Relaxed structures: P42/mnm RuO2(110) on Fm-3m InTe(111)

5 cells of RuO2(110) on 6 of InTe(111), with [1-1-2] along [10-1]; the film is strained by +2.9% and −1.3% in the plane and −0.4% along its normal. The learned potential PET-MAD placed the film on the substrate, for up to three pairs of terminations. DFT then relaxed up to 6 Å on each side of the interface, with the rest of the substrate held and the rest of the film rigid, and the same atoms of each slab alone.

The interface (24 In, 80 O, 40 Ru and 24 Te atoms), relaxed in r2SCAN+rVV10:
168
Lattice="-8.7645 0 0 2.1911 -11.3855 0 0 0 40.32" pbc="T T F"
Te -4.385 -10.135 7.252
Te -0.002 -10.135 7.252
Te -6.576 -6.34 7.252
Te -2.194 -6.34 7.252
Te -4.385 -2.545 7.252
Te -0.003 -2.545 7.252
In -4.383 -7.607 8.633
In 0 -7.607 8.633
In -6.574 -3.811 8.633
In -2.191 -3.811 8.633
In -4.383 -0.016 8.633
In 0 -0.016 8.633
Te -6.575 -8.852 10.729
Te -2.193 -8.852 10.729
Te -4.384 -5.057 10.729
Te -0.002 -5.057 10.729
Te -6.575 -1.262 10.729
Te -2.193 -1.262 10.729
In -4.382 -10.12 12.394
In 0 -10.12 12.394
In -6.573 -6.325 12.394
In -2.191 -6.325 12.394
In -4.382 -2.53 12.394
In 0 -2.53 12.394
Te -4.382 -7.59 14.183
Te 0 -7.59 14.183
Te -6.573 -3.795 14.183
Te -2.191 -3.795 14.183
Te -4.382 0 14.183
Te 0 0 14.183
In -4.389 -5.064 15.962
In -0.085 -5.079 15.986
In -6.58 -1.138 16.01
In -6.592 -8.912 16.072
In -1.621 -9.24 16.417
In -2.139 -0.713 16.486
Te -2.212 -6.369 17.882
Te -6.709 -6.339 17.913
Te 0.044 -2.702 17.87
Te -4.436 -10.006 18.047
Te -4.503 -2.535 17.964
In -2.262 -3.804 19.183
In -0.089 -7.421 19.636
Te 0.217 -10.306 19.727
In -4.605 -0.057 19.685
In -6.709 -4.008 19.782
In -4.759 -7.396 20.019
In -8.018 -0.347 20.101
O -4.097 -10.776 21.146
O 0.303 -6.048 21.147
O -6.309 -8.349 21.179
O -1.968 -3.796 21.189
O -4.208 -1.452 21.243
O -6.577 -10.902 22.444
Ru 0.22 -10.614 22.449
O -3.889 -8.112 22.441
O -2.175 -6.366 22.389
O -6.083 -5.802 22.432
Ru -0.855 -4.947 22.427
O -4.377 -4.08 22.381
O 0.452 -3.522 22.424
Ru -3.06 -2.653 22.441
O -1.727 -1.248 22.397
O -1.75 -10.356 22.479
Ru -5.242 -9.506 22.475
O 0.007 -8.598 22.465
Ru 1.372 -7.203 22.464
Ru -4.126 -6.066 22.469
Ru -6.335 -3.805 22.472
O -6.582 -1.821 22.488
Ru 0.21 -1.558 22.512
Ru -1.945 -8.361 22.575
Ru -5.27 -0.428 22.554
O -1.963 -3.802 23.642
O -4.173 -10.642 23.7
O -6.314 -8.358 23.663
O 0.238 -6.063 23.651
O -4.129 -1.555 23.698
O 0.238 -10.644 24.395
O -1.946 -8.352 24.431
O -4.136 -6.073 24.394
O -6.33 -3.803 24.412
O 0.232 -1.523 24.425
O -2.181 -10.915 25.604
Ru -4.143 -10.633 25.613
O -6.104 -10.352 25.611
Ru -0.844 -9.503 25.606
O -4.371 -8.636 25.606
Ru -6.33 -8.356 25.597
O 0.475 -8.076 25.59
Ru -3.052 -7.212 25.608
O -6.565 -6.357 25.591
Ru 0.238 -6.077 25.585
O -1.72 -5.798 25.59
Ru -5.241 -4.941 25.598
O 0.009 -4.08 25.591
Ru -1.95 -3.802 25.584
O -3.908 -3.527 25.602
Ru -7.423 -2.664 25.608
O -2.179 -1.806 25.601
Ru -4.137 -1.53 25.61
O -6.101 -1.247 25.609
Ru -0.858 -0.38 25.601
O 0.241 -10.633 26.819
O -1.95 -8.356 26.819
O -4.141 -6.079 26.819
O -6.332 -3.802 26.819
O 0.241 -1.525 26.819
O -4.143 -10.635 27.534
O -6.334 -8.358 27.534
O 0.239 -6.081 27.534
O -1.952 -3.804 27.534
O -4.143 -1.527 27.534
O -1.716 -10.352 28.749
Ru -5.238 -9.496 28.741
O -3.907 -8.075 28.749
Ru 1.335 -7.219 28.741
O -6.098 -5.798 28.749
Ru -0.856 -4.942 28.741
O 0.475 -3.521 28.749
Ru -3.047 -2.665 28.741
O -1.716 -1.244 28.749
Ru -5.238 -0.388 28.741
O -6.57 -10.916 28.751
Ru 0.24 -10.634 28.765
O 0.004 -8.639 28.751
Ru -1.951 -8.357 28.765
O -2.187 -6.362 28.751
Ru -4.143 -6.08 28.765
O -4.378 -4.085 28.751
Ru -6.334 -3.802 28.765
O -6.57 -1.808 28.751
Ru 0.24 -1.525 28.765
O -4.142 -10.633 29.942
O -6.333 -8.356 29.942
O 0.24 -6.079 29.942
O -1.951 -3.801 29.942
O -4.142 -1.524 29.942
O 0.239 -10.636 30.699
O -1.953 -8.358 30.699
O -4.144 -6.081 30.699
O -6.335 -3.804 30.699
O 0.239 -1.527 30.699
Ru -4.142 -10.633 31.81
Ru -6.333 -8.356 31.81
Ru 0.241 -6.079 31.81
Ru -1.951 -3.802 31.81
Ru -4.142 -1.525 31.81
O -6.084 -10.335 31.949
O 0.49 -8.058 31.949
O -1.702 -5.781 31.949
O -3.893 -3.504 31.949
O -6.084 -1.227 31.949
O -2.2 -10.931 31.953
Ru -0.858 -9.492 31.982
O -4.391 -8.654 31.953
Ru -3.049 -7.215 31.982
O -6.582 -6.377 31.953
Ru -5.24 -4.938 31.982
O -0.009 -4.1 31.953
Ru -7.431 -2.661 31.982
O -2.2 -1.823 31.953
Ru -0.858 -0.384 31.982
O 0.24 -10.627 33.054
O -1.952 -8.35 33.054
O -4.143 -6.073 33.054
O -6.334 -3.796 33.054
O 0.24 -1.519 33.054

The strained slab of P42/mnm RuO2(110) alone (80 O and 40 Ru atoms), relaxed in r2SCAN+rVV10:
120
Lattice="-8.7645 0 0 2.1911 -11.3855 0 0 0 25.6" pbc="T T F"
O -4.157 -10.637 6.937
O -6.348 -8.36 6.937
O 0.226 -6.083 6.937
O -1.965 -3.806 6.937
O -4.157 -1.529 6.937
Ru -5.253 -9.499 7.995
Ru 1.321 -7.222 7.995
Ru -0.87 -4.944 7.995
Ru -3.061 -2.667 7.995
Ru -5.253 -0.39 7.995
O -6.597 -10.933 8.057
O -1.717 -10.342 8.056
O -0.024 -8.656 8.057
O -3.908 -8.065 8.056
O -2.215 -6.379 8.057
O -6.099 -5.788 8.056
O -4.406 -4.102 8.057
O 0.474 -3.511 8.056
O -6.597 -1.825 8.057
O -1.717 -1.234 8.056
Ru 0.225 -10.637 8.19
Ru -1.966 -8.36 8.19
Ru -4.157 -6.083 8.19
Ru -6.348 -3.806 8.19
Ru 0.225 -1.529 8.19
O -4.157 -10.638 9.29
O -6.348 -8.361 9.29
O 0.225 -6.084 9.29
O -1.966 -3.806 9.29
O -4.157 -1.529 9.29
O 0.224 -10.639 10.045
O -1.967 -8.361 10.045
O -4.158 -6.084 10.045
O -6.349 -3.807 10.045
O 0.224 -1.53 10.045
O -2.2 -10.92 11.221
Ru -4.158 -10.639 11.211
O -6.115 -10.357 11.22
Ru -0.871 -9.5 11.242
O -4.392 -8.643 11.222
Ru -6.349 -8.362 11.211
O 0.458 -8.08 11.22
Ru -3.062 -7.223 11.242
O -6.583 -6.366 11.222
Ru 0.224 -6.084 11.211
O -1.733 -5.803 11.22
Ru -5.253 -4.946 11.242
O -0.009 -4.089 11.222
Ru -1.967 -3.807 11.211
O -3.924 -3.526 11.22
Ru -7.444 -2.669 11.242
O -2.2 -1.812 11.221
Ru -4.158 -1.53 11.211
O -6.115 -1.248 11.22
Ru -0.871 -0.392 11.242
O 0.225 -10.639 12.443
O -1.966 -8.362 12.443
O -4.158 -6.085 12.443
O -6.349 -3.807 12.443
O 0.225 -1.53 12.443
O -4.16 -10.64 13.157
O -6.351 -8.363 13.157
O 0.223 -6.086 13.157
O -1.968 -3.809 13.157
O -4.159 -1.532 13.157
O -6.586 -10.922 14.375
Ru 0.223 -10.639 14.388
O -1.732 -10.357 14.373
Ru -5.254 -9.501 14.364
O -0.012 -8.645 14.375
Ru -1.968 -8.362 14.388
O -3.924 -8.08 14.373
Ru 1.319 -7.224 14.364
O -2.204 -6.367 14.375
Ru -4.159 -6.085 14.388
O -6.115 -5.803 14.373
Ru -0.872 -4.947 14.364
O -4.395 -4.09 14.375
Ru -6.35 -3.808 14.388
O 0.459 -3.526 14.373
Ru -3.063 -2.67 14.364
O -6.586 -1.813 14.375
Ru 0.223 -1.531 14.388
O -1.732 -1.249 14.373
Ru -5.254 -0.393 14.364
O -4.159 -10.638 15.566
O -6.35 -8.361 15.566
O 0.224 -6.084 15.566
O -1.967 -3.807 15.566
O -4.159 -1.53 15.566
O 0.222 -10.641 16.323
O -1.969 -8.364 16.323
O -4.16 -6.087 16.323
O -6.351 -3.81 16.323
O 0.222 -1.533 16.323
Ru -4.158 -10.639 17.433
Ru -6.349 -8.362 17.433
Ru 0.224 -6.085 17.433
Ru -1.967 -3.808 17.433
Ru -4.158 -1.53 17.433
O -2.216 -10.937 17.577
O -6.1 -10.34 17.572
Ru -0.874 -9.498 17.605
O -4.408 -8.659 17.577
O 0.473 -8.063 17.572
Ru -3.065 -7.221 17.605
O -6.599 -6.382 17.577
O -1.718 -5.786 17.572
Ru -5.256 -4.944 17.605
O -0.025 -4.105 17.577
O -3.909 -3.509 17.572
Ru -7.447 -2.667 17.605
O -2.216 -1.828 17.577
O -6.1 -1.232 17.572
Ru -0.874 -0.389 17.605
O 0.223 -10.633 18.678
O -1.968 -8.356 18.678
O -4.159 -6.079 18.678
O -6.35 -3.801 18.678
O 0.223 -1.524 18.678

The interface (24 In, 80 O, 40 Ru and 24 Te atoms), relaxed in r2SCAN+rVV10:
168
Lattice="-8.7645 0 0 2.1911 -11.3855 0 0 0 40.32" pbc="T T F"
In -6.567 -8.854 7.12
In -2.185 -8.854 7.12
In -4.376 -5.059 7.12
In 0.006 -5.059 7.12
In -6.567 -1.264 7.12
In -2.185 -1.264 7.12
Te -4.382 -10.121 9.065
Te 0.001 -10.121 9.065
Te -6.573 -6.326 9.065
Te -2.19 -6.326 9.065
Te -4.381 -2.531 9.065
Te 0.001 -2.531 9.065
In -4.38 -7.593 10.866
In 0.002 -7.593 10.866
In -6.572 -3.798 10.866
In -2.189 -3.798 10.866
In -8.763 -0.003 10.866
In -4.38 -0.003 10.866
Te -6.573 -8.855 12.692
Te -2.191 -8.855 12.692
Te -4.382 -5.06 12.692
Te 0 -5.06 12.692
Te -6.573 -1.265 12.692
Te -2.191 -1.265 12.692
In -4.382 -10.12 14.481
In 0 -10.12 14.481
In -6.573 -6.325 14.481
In -2.191 -6.325 14.481
In -4.382 -2.53 14.481
In 0 -2.53 14.481
Te -2.238 -3.822 16.106
Te -0.028 -0.021 16.136
Te -2.09 -11.366 16.177
Te -4.414 -7.592 16.196
Te -6.595 -3.797 16.176
Te -0.007 -7.632 16.265
In -6.54 -1.158 17.355
In -4.305 -5.125 17.85
Te -2.198 -10.473 19.339
In -4.576 -8.489 19.294
In -0.165 -8.311 19.326
In -0.473 -3.856 19.303
In -2.143 -1.323 19.285
Te -6.914 -6.105 19.363
Te -2.3 -6.196 19.814
Te 2.003 -10.411 19.868
Te -4.503 -3.179 19.959
Te -6.962 -1.733 20.013
O -6.652 -5.855 21.323
O -2.3 -10.432 21.355
O -4.495 -8.165 21.388
O -0.155 -3.639 21.408
O -2.299 -1.33 21.421
O -4.738 -10.711 22.577
Ru -6.704 -10.432 22.575
O 0.098 -10.152 22.595
Ru -3.424 -9.294 22.61
O -6.942 -8.42 22.56
O -2.07 -7.906 22.589
Ru -5.577 -7.032 22.596
O -0.341 -6.177 22.559
Ru -2.316 -5.896 22.579
O -4.274 -5.609 22.571
Ru -7.804 -4.734 22.611
O -2.547 -3.89 22.579
Ru -4.51 -3.608 22.614
O -6.474 -3.338 22.632
Ru -1.223 -2.478 22.628
O -4.741 -1.586 22.625
O 0.093 -1.055 22.617
Ru -3.392 -0.208 22.62
Ru -0.123 -8.161 22.677
Ru -6.703 -1.316 22.652
O -2.316 -10.441 23.815
O -4.508 -8.164 23.816
O -6.691 -5.892 23.803
O -0.121 -3.631 23.827
O -2.322 -1.33 23.831
O -6.695 -10.439 24.533
O -2.305 -5.882 24.521
O -4.503 -3.617 24.545
O -0.119 -8.166 24.558
O -6.692 -1.333 24.563
O -0.353 -10.721 25.743
Ru -2.313 -10.442 25.736
O -4.272 -10.164 25.74
Ru 0.983 -9.311 25.74
O -2.543 -8.445 25.736
Ru -4.503 -8.165 25.742
O -6.464 -7.886 25.737
Ru -1.222 -7.022 25.737
O -4.732 -6.167 25.736
Ru -6.692 -5.891 25.732
O 0.114 -5.613 25.739
Ru -3.403 -4.752 25.731
O -6.921 -3.893 25.743
Ru -0.117 -3.616 25.746
O -2.079 -3.334 25.742
Ru -5.595 -2.476 25.745
O -0.351 -1.614 25.742
Ru -2.313 -1.333 25.749
O -4.274 -1.055 25.747
Ru -7.796 -0.193 25.74
O -6.693 -10.443 26.957
O -0.119 -8.166 26.957
O -2.31 -5.889 26.957
O -4.502 -3.612 26.957
O -6.693 -1.334 26.957
O -2.312 -10.444 27.672
O -4.503 -8.167 27.672
O -6.695 -5.89 27.672
O -0.121 -3.613 27.672
O -2.312 -1.336 27.672
O -4.739 -10.726 28.889
Ru -6.694 -10.443 28.903
O 0.115 -10.161 28.887
Ru -3.407 -9.305 28.879
O -6.93 -8.449 28.889
Ru -0.121 -8.166 28.903
O -2.076 -7.884 28.887
Ru -5.598 -7.028 28.879
O -0.357 -6.172 28.889
Ru -2.312 -5.889 28.903
O -4.268 -5.607 28.887
Ru -7.789 -4.751 28.879
O -2.548 -3.894 28.889
Ru -4.503 -3.612 28.903
O -6.459 -3.33 28.887
Ru -1.216 -2.474 28.879
O -4.739 -1.617 28.889
Ru -6.694 -1.335 28.903
O 0.115 -1.053 28.887
Ru -3.407 -0.197 28.879
O -2.311 -10.442 30.08
O -4.502 -8.165 30.08
O -6.694 -5.888 30.08
O -0.12 -3.611 30.08
O -2.311 -1.334 30.08
O -6.695 -10.445 30.837
O -0.122 -8.168 30.837
O -2.313 -5.891 30.837
O -4.504 -3.614 30.837
O -6.695 -1.337 30.837
Ru -2.311 -10.443 31.948
Ru -4.502 -8.166 31.948
Ru -6.693 -5.889 31.948
Ru -0.12 -3.612 31.948
Ru -2.311 -1.334 31.948
O -0.369 -10.741 32.091
O -4.253 -10.144 32.087
Ru 0.973 -9.302 32.12
O -2.56 -8.463 32.091
O -6.444 -7.867 32.087
Ru -1.218 -7.025 32.12
O -4.751 -6.186 32.091
O 0.129 -5.59 32.087
Ru -3.409 -4.748 32.12
O -6.943 -3.909 32.091
O -2.062 -3.313 32.087
Ru -5.6 -2.471 32.12
O -0.369 -1.632 32.091
O -4.253 -1.036 32.087
Ru -7.791 -0.193 32.12
O -6.694 -10.437 33.192
O -0.121 -8.16 33.192
O -2.312 -5.883 33.192
O -4.503 -3.606 33.192
O -6.694 -1.328 33.192
